Relaxed structures from a DFT study of these cases, among others:
- a bilayer of H-WSTe (S-W-Te from the bottom) on WSe2 in AbA BaB stacking; sites lettered from the bottom, anions in capitals, strained to a common lattice
- a bilayer of H-WSTe (S-W-Te from the bottom) on WSe2 in AbA CbC stacking; sites lettered from the bottom, anions in capitals, strained to a common lattice
- a bilayer of H-WSTe (S-W-Te from the bottom) on WSe2 midway between AbA BaB and AbA CbC stacking; sites lettered from the bottom, anions in capitals, strained to a common lattice
- a bilayer of H-WSTe (S-W-Te from the bottom) on WSe2 in AbA AcA stacking; sites lettered from the bottom, anions in capitals, strained to a common lattice
- a bilayer of H-WSTe (S-W-Te from the bottom) on WSe2 sliding from AbA BaB to AbA CbC stacking; sites lettered from the bottom, anions in capitals, strained to a common lattice
- a bilayer of H-WSTe (S-W-Te from the bottom) on WSe2 with its upper layer shifted 1/6 of the cell's long diagonal from AbA AcA stacking; sites lettered from the bottom, anions in capitals, strained to a common lattice
- a bilayer of H-WSTe (S-W-Te from the bottom) on WSe2 with its upper layer shifted 5/12 of the cell's long diagonal from AbA AcA stacking; sites lettered from the bottom, anions in capitals, strained to a common lattice
- a bilayer of H-WSTe (S-W-Te from the bottom) on WSe2 with its upper layer shifted 7/12 of the cell's long diagonal from AbA AcA stacking; sites lettered from the bottom, anions in capitals, strained to a common lattice

They can include metastable forms, forms that only their symmetry keeps from distorting, and reference structures, such as a clean host or a free molecule. Many lattices were held, and may come from another functional.

A free-standing sheet (1 S, 2 Se, 1 Te and 2 W atoms), relaxed in r2SCAN+rVV10:
6
Lattice="2.8802 -1.6629 0 2.8802 1.6629 0 0 0 24" pbc="T T F"
Se 0 0 6.772
W 1.92 0 8.431
Se 0 0 10.09
S 0 0 13.837
W 3.84 0 15.323
Te 0 0 17.228

A free-standing sheet (1 S, 2 Se, 1 Te and 2 W atoms), relaxed in r2SCAN+rVV10 with the layers' lateral shift held:
6
Lattice="2.8802 -1.6629 0 2.8802 1.6629 0 0 0 24" pbc="T T F"
Se 0.003 0 6.893
W 1.92 0 8.552
Se 5.758 0 10.212
S 0.963 0 13.716
W 4.801 0 15.202
Te 0.957 0 17.107

A free-standing sheet (1 S, 2 Se, 1 Te and 2 W atoms), relaxed in r2SCAN+rVV10:
6
Lattice="2.8802 -1.6629 0 2.8802 1.6629 0 0 0 24" pbc="T T F"
Se 0 0 7.055
W 1.92 0 8.714
Se 0 0 10.374
S 1.92 0 13.553
W 0 0 15.04
Te 1.92 0 16.945

A free-standing sheet (1 S, 2 Se, 1 Te and 2 W atoms), relaxed in r2SCAN+rVV10 with the layers' lateral shift held:
6
Lattice="2.8802 -1.6629 0 2.8802 1.6629 0 0 0 24" pbc="T T F"
Se 5.759 0 7.031
W 1.92 0 8.69
Se 0.001 0 10.35
S 2.399 0 13.577
W 0.48 0 15.063
Te 2.402 0 16.968

A free-standing sheet (1 S, 2 Se, 1 Te and 2 W atoms), relaxed in r2SCAN+rVV10 with the layers' lateral shift held:
6
Lattice="2.8802 -1.6629 0 2.8802 1.6629 0 0 0 24" pbc="T T F"
Se -0.001 0 7.004
W 1.921 0 8.663
Se 0 0 10.323
S 2.88 0 13.604
W 0.96 0 15.09
Te 2.881 0 16.995

A free-standing sheet (1 S, 2 Se, 1 Te and 2 W atoms), relaxed in r2SCAN+rVV10 with the layers' lateral shift held:
6
Lattice="2.8802 -1.6629 0 2.8802 1.6629 0 0 0 24" pbc="T T F"
Se 0.001 0 7.021
W 1.92 0 8.68
Se 5.759 0 10.339
S 3.361 0 13.588
W 1.44 0 15.074
Te 3.36 0 16.979

A free-standing sheet (1 S, 2 Se, 1 Te and 2 W atoms), relaxed in r2SCAN+rVV10:
6
Lattice="2.8802 -1.6629 0 2.8802 1.6629 0 0 0 24" pbc="T T F"
Se 0 0 7.046
W 1.92 0 8.705
Se 0 0 10.364
S 3.84 0 13.563
W 1.92 0 15.049
Te 3.84 0 16.954

A free-standing sheet (1 S, 2 Se, 1 Te and 2 W atoms), relaxed in r2SCAN+rVV10 with the layers' lateral shift held:
6
Lattice="2.8802 -1.6629 0 2.8802 1.6629 0 0 0 24" pbc="T T F"
Se 5.758 0 6.886
W 1.92 0 8.545
Se 0.002 0 10.204
S 4.798 0 13.723
W 2.88 0 15.209
Te 4.803 0 17.114

A free-standing sheet (1 S, 2 Se, 1 Te and 2 W atoms), relaxed in rev-vdW-DF2:
6
Lattice="2.877 -1.6611 0 2.877 1.6611 0 0 0 24" pbc="T T F"
Se 0 0 6.779
W 1.918 0 8.457
Se 0 0 10.136
S 0 0 13.797
W 3.836 0 15.296
Te 0 0 17.22

A free-standing sheet (1 S, 2 Se, 1 Te and 2 W atoms), relaxed in rev-vdW-DF2 with the layers' lateral shift held:
6
Lattice="2.877 -1.6611 0 2.877 1.6611 0 0 0 24" pbc="T T F"
Se 0.003 0 6.897
W 1.918 0 8.574
Se 5.751 0 10.254
S 0.962 0 13.679
W 4.795 0 15.179
Te 0.956 0 17.103

A free-standing sheet (1 S, 2 Se, 1 Te and 2 W atoms), relaxed in rev-vdW-DF2:
6
Lattice="2.877 -1.6611 0 2.877 1.6611 0 0 0 24" pbc="T T F"
Se 0 0 7.059
W 1.918 0 8.736
Se 0 0 10.416
S 1.918 0 13.516
W 0 0 15.017
Te 1.918 0 16.941

A free-standing sheet (1 S, 2 Se, 1 Te and 2 W atoms), relaxed in rev-vdW-DF2 with the layers' lateral shift held:
6
Lattice="2.877 -1.6611 0 2.877 1.6611 0 0 0 24" pbc="T T F"
Se 5.752 0 7.034
W 1.918 0 8.712
Se 0.001 0 10.392
S 2.396 0 13.541
W 0.479 0 15.042
Te 2.4 0 16.966

A free-standing sheet (1 S, 2 Se, 1 Te and 2 W atoms), relaxed in rev-vdW-DF2 with the layers' lateral shift held:
6
Lattice="2.877 -1.6611 0 2.877 1.6611 0 0 0 24" pbc="T T F"
Se 5.753 0 7.01
W 1.919 0 8.687
Se 0 0 10.366
S 2.877 0 13.566
W 0.959 0 15.066
Te 2.878 0 16.99

A free-standing sheet (1 S, 2 Se, 1 Te and 2 W atoms), relaxed in rev-vdW-DF2 with the layers' lateral shift held:
6
Lattice="2.877 -1.6611 0 2.877 1.6611 0 0 0 24" pbc="T T F"
Se 0.001 0 7.028
W 1.918 0 8.706
Se 5.753 0 10.384
S 3.357 0 13.548
W 1.438 0 15.047
Te 3.356 0 16.972

A free-standing sheet (1 S, 2 Se, 1 Te and 2 W atoms), relaxed in rev-vdW-DF2:
6
Lattice="2.877 -1.6611 0 2.877 1.6611 0 0 0 24" pbc="T T F"
Se 0 0 7.058
W 1.918 0 8.736
Se 0 0 10.414
S 3.836 0 13.519
W 1.918 0 15.017
Te 3.836 0 16.942

A free-standing sheet (1 S, 2 Se, 1 Te and 2 W atoms), relaxed in rev-vdW-DF2 with the layers' lateral shift held:
6
Lattice="2.877 -1.6611 0 2.877 1.6611 0 0 0 24" pbc="T T F"
Se 5.752 0 6.89
W 1.918 0 8.567
Se 0.002 0 10.247
S 4.793 0 13.687
W 2.877 0 15.186
Te 4.797 0 17.11

A free-standing sheet (1 S, 2 Se, 1 Te and 2 W atoms), relaxed in optB86b-vdW:
6
Lattice="2.8748 -1.6598 0 2.8748 1.6598 0 0 0 24" pbc="T T F"
Se 0 0 6.774
W 1.917 0 8.452
Se 0 0 10.132
S 0 0 13.801
W 3.833 0 15.301
Te 0 0 17.226

A free-standing sheet (1 S, 2 Se, 1 Te and 2 W atoms), relaxed in optB86b-vdW with the layers' lateral shift held:
6
Lattice="2.8748 -1.6598 0 2.8748 1.6598 0 0 0 24" pbc="T T F"
Se 0.003 0 6.89
W 1.916 0 8.568
Se 5.747 0 10.248
S 0.961 0 13.685
W 4.792 0 15.185
Te 0.955 0 17.11

A free-standing sheet (1 S, 2 Se, 1 Te and 2 W atoms), relaxed in optB86b-vdW:
6
Lattice="2.8748 -1.6598 0 2.8748 1.6598 0 0 0 24" pbc="T T F"
Se 0 0 7.053
W 1.917 0 8.732
Se 0 0 10.412
S 1.917 0 13.52
W 0 0 15.022
Te 1.917 0 16.946

A free-standing sheet (1 S, 2 Se, 1 Te and 2 W atoms), relaxed in optB86b-vdW with the layers' lateral shift held:
6
Lattice="2.8748 -1.6598 0 2.8748 1.6598 0 0 0 24" pbc="T T F"
Se 5.748 0 7.026
W 1.917 0 8.704
Se 0.001 0 10.385
S 2.394 0 13.548
W 0.479 0 15.049
Te 2.397 0 16.974

A free-standing sheet (1 S, 2 Se, 1 Te and 2 W atoms), relaxed in optB86b-vdW with the layers' lateral shift held:
6
Lattice="2.8748 -1.6598 0 2.8748 1.6598 0 0 0 24" pbc="T T F"
Se 5.749 0 7
W 1.917 0 8.678
Se 0 0 10.358
S 2.874 0 13.575
W 0.958 0 15.075
Te 2.876 0 17

A free-standing sheet (1 S, 2 Se, 1 Te and 2 W atoms), relaxed in optB86b-vdW with the layers' lateral shift held:
6
Lattice="2.8748 -1.6598 0 2.8748 1.6598 0 0 0 24" pbc="T T F"
Se 0.001 0 7.017
W 1.917 0 8.696
Se 5.749 0 10.375
S 3.355 0 13.558
W 1.437 0 15.058
Te 3.353 0 16.983

A free-standing sheet (1 S, 2 Se, 1 Te and 2 W atoms), relaxed in optB86b-vdW:
6
Lattice="2.8748 -1.6598 0 2.8748 1.6598 0 0 0 24" pbc="T T F"
Se 0 0 7.047
W 1.917 0 8.726
Se 0 0 10.405
S 3.833 0 13.528
W 1.917 0 15.028
Te 3.833 0 16.953

A free-standing sheet (1 S, 2 Se, 1 Te and 2 W atoms), relaxed in optB86b-vdW with the layers' lateral shift held:
6
Lattice="2.8748 -1.6598 0 2.8748 1.6598 0 0 0 24" pbc="T T F"
Se 5.747 0 6.883
W 1.916 0 8.561
Se 0.002 0 10.241
S 4.789 0 13.692
W 2.875 0 15.192
Te 4.794 0 17.117

A free-standing sheet (1 S, 2 Se, 1 Te and 2 W atoms), relaxed in LDA:
6
Lattice="2.8367 -1.6378 0 2.8367 1.6378 0 0 0 24" pbc="T T F"
Se 0 0 6.813
W 1.891 0 8.474
Se 0 0 10.137
S 0 0 13.791
W 3.782 0 15.275
Te 0 0 17.187

A free-standing sheet (1 S, 2 Se, 1 Te and 2 W atoms), relaxed in LDA with the layers' lateral shift held:
6
Lattice="2.8367 -1.6378 0 2.8367 1.6378 0 0 0 24" pbc="T T F"
Se 0.002 0 6.948
W 1.891 0 8.609
Se 5.672 0 10.272
S 0.948 0 13.656
W 4.728 0 15.141
Te 0.943 0 17.052

A free-standing sheet (1 S, 2 Se, 1 Te and 2 W atoms), relaxed in LDA:
6
Lattice="2.8367 -1.6378 0 2.8367 1.6378 0 0 0 24" pbc="T T F"
Se 0 0 7.143
W 1.891 0 8.804
Se 0 0 10.469
S 1.891 0 13.46
W 0 0 14.947
Te 1.891 0 16.857

A free-standing sheet (1 S, 2 Se, 1 Te and 2 W atoms), relaxed in LDA with the layers' lateral shift held:
6
Lattice="2.8367 -1.6378 0 2.8367 1.6378 0 0 0 24" pbc="T T F"
Se 5.672 0 7.111
W 1.892 0 8.773
Se 0.001 0 10.437
S 2.362 0 13.491
W 0.472 0 14.978
Te 2.366 0 16.889

A free-standing sheet (1 S, 2 Se, 1 Te and 2 W atoms), relaxed in LDA with the layers' lateral shift held:
6
Lattice="2.8367 -1.6378 0 2.8367 1.6378 0 0 0 24" pbc="T T F"
Se 5.673 0 7.08
W 1.892 0 8.742
Se 0 0 10.405
S 2.836 0 13.523
W 0.945 0 15.008
Te 2.838 0 16.92

A free-standing sheet (1 S, 2 Se, 1 Te and 2 W atoms), relaxed in LDA with the layers' lateral shift held:
6
Lattice="2.8367 -1.6378 0 2.8367 1.6378 0 0 0 24" pbc="T T F"
Se 0 0 7.097
W 1.891 0 8.759
Se 5.673 0 10.422
S 3.31 0 13.507
W 1.418 0 14.991
Te 3.309 0 16.903

A free-standing sheet (1 S, 2 Se, 1 Te and 2 W atoms), relaxed in LDA:
6
Lattice="2.8367 -1.6378 0 2.8367 1.6378 0 0 0 24" pbc="T T F"
Se 0 0 7.134
W 1.891 0 8.796
Se 0 0 10.459
S 3.782 0 13.469
W 1.891 0 14.954
Te 3.782 0 16.866

A free-standing sheet (1 S, 2 Se, 1 Te and 2 W atoms), relaxed in LDA with the layers' lateral shift held:
6
Lattice="2.8367 -1.6378 0 2.8367 1.6378 0 0 0 24" pbc="T T F"
Se 5.672 0 6.934
W 1.891 0 8.595
Se 0.001 0 10.258
S 4.727 0 13.67
W 2.837 0 15.154
Te 4.729 0 17.066

A free-standing sheet (1 S, 2 Se, 1 Te and 2 W atoms), relaxed in r2SCAN+rVV10 with the layers' lateral shift held:
6
Lattice="2.8802 -1.6629 0 2.8802 1.6629 0 0 0 24" pbc="T T F"
Se 2.88 1.66 6.96
W 1.92 0 8.619
Se 2.88 -1.659 10.279
S 2.88 0.412 13.649
W 0.96 0.416 15.135
Te 2.881 0.419 17.04
